Relaxed point defects in Sr2Cd2As2S (R-3m)

Each is one defect in a periodic cell, named by the atoms that it adds and removes. Nearby atoms may have rearranged, and its site needn't be the most stable one. Unless it was free, the lattice is the bulk crystal's, which may come from another functional.

One S vacancy (As18Cd18S8Sr18), relaxed in r2SCAN+rVV10:
62
Lattice="-2.2027 -6.3586 10.8269 -2.2027 1.2717 -21.6539 15.4187 6.3586 -10.8269" pbc="T T T"
Cd 8.817 5.088 -26.096
As 6.605 3.817 -25.214
As 11.015 3.811 -25.194
Sr 4.407 2.541 -23.337
Sr 8.777 2.563 -23.349
S 2.215 1.274 -21.654
Sr 6.607 3.816 -19.974
Sr 11.013 3.857 -19.959
As 4.403 2.546 -18.099
As 8.813 2.542 -18.122
Cd 2.2 1.278 -17.212
Cd 6.61 1.28 -17.211
Cd 11.011 1.273 -17.227
Cd 13.217 5.085 -17.203
Cd -2.205 -1.272 -15.278
Cd 2.199 -1.27 -15.265
Cd 4.411 2.549 -15.27
Cd 8.816 2.541 -15.277
As 0.001 -2.546 -14.381
As 2.206 1.272 -14.381
As 6.612 1.271 -14.381
As 11.017 1.27 -14.385
As 13.22 5.088 -14.367
Sr -2.166 -3.794 -12.522
Sr -0.002 0.001 -12.512
Sr 4.408 -0.001 -12.51
Sr 8.813 0.002 -12.509
Sr 11.013 3.812 -12.509
S -2.196 -1.261 -10.827
S 2.203 -1.272 -10.832
S 6.604 -1.26 -10.826
S 4.41 2.532 -10.827
S 8.811 2.543 -10.822
Sr 0.001 -2.54 -9.145
Sr 2.2 1.27 -9.145
Sr 6.605 1.272 -9.144
Sr 11.015 1.271 -9.142
Sr 13.179 5.066 -9.132
As -2.207 -3.816 -7.287
As -0.003 0.002 -7.268
As 4.402 0 -7.272
As 8.808 0 -7.272
As 11.012 3.818 -7.272
Cd 2.198 -1.269 -6.376
Cd 6.602 -1.277 -6.384
Cd 8.814 2.541 -6.388
Cd 13.218 2.544 -6.376
Cd -2.204 -3.813 -4.451
Cd 0.003 -0.002 -4.427
Cd 4.403 -0.008 -4.443
Cd 8.813 -0.006 -4.442
As 6.61 -1.275 -3.554
As 2.201 -1.271 -3.531
Sr 0 -2.586 -1.695
Sr 4.407 -2.544 -1.68
S -2.209 -3.826 0
S 8.799 -0.002 0
Sr 2.236 -1.291 1.695
Sr 6.606 -1.27 1.683
As -0.001 -2.539 3.54
As 4.408 -2.545 3.56
Cd 2.196 -3.816 4.442
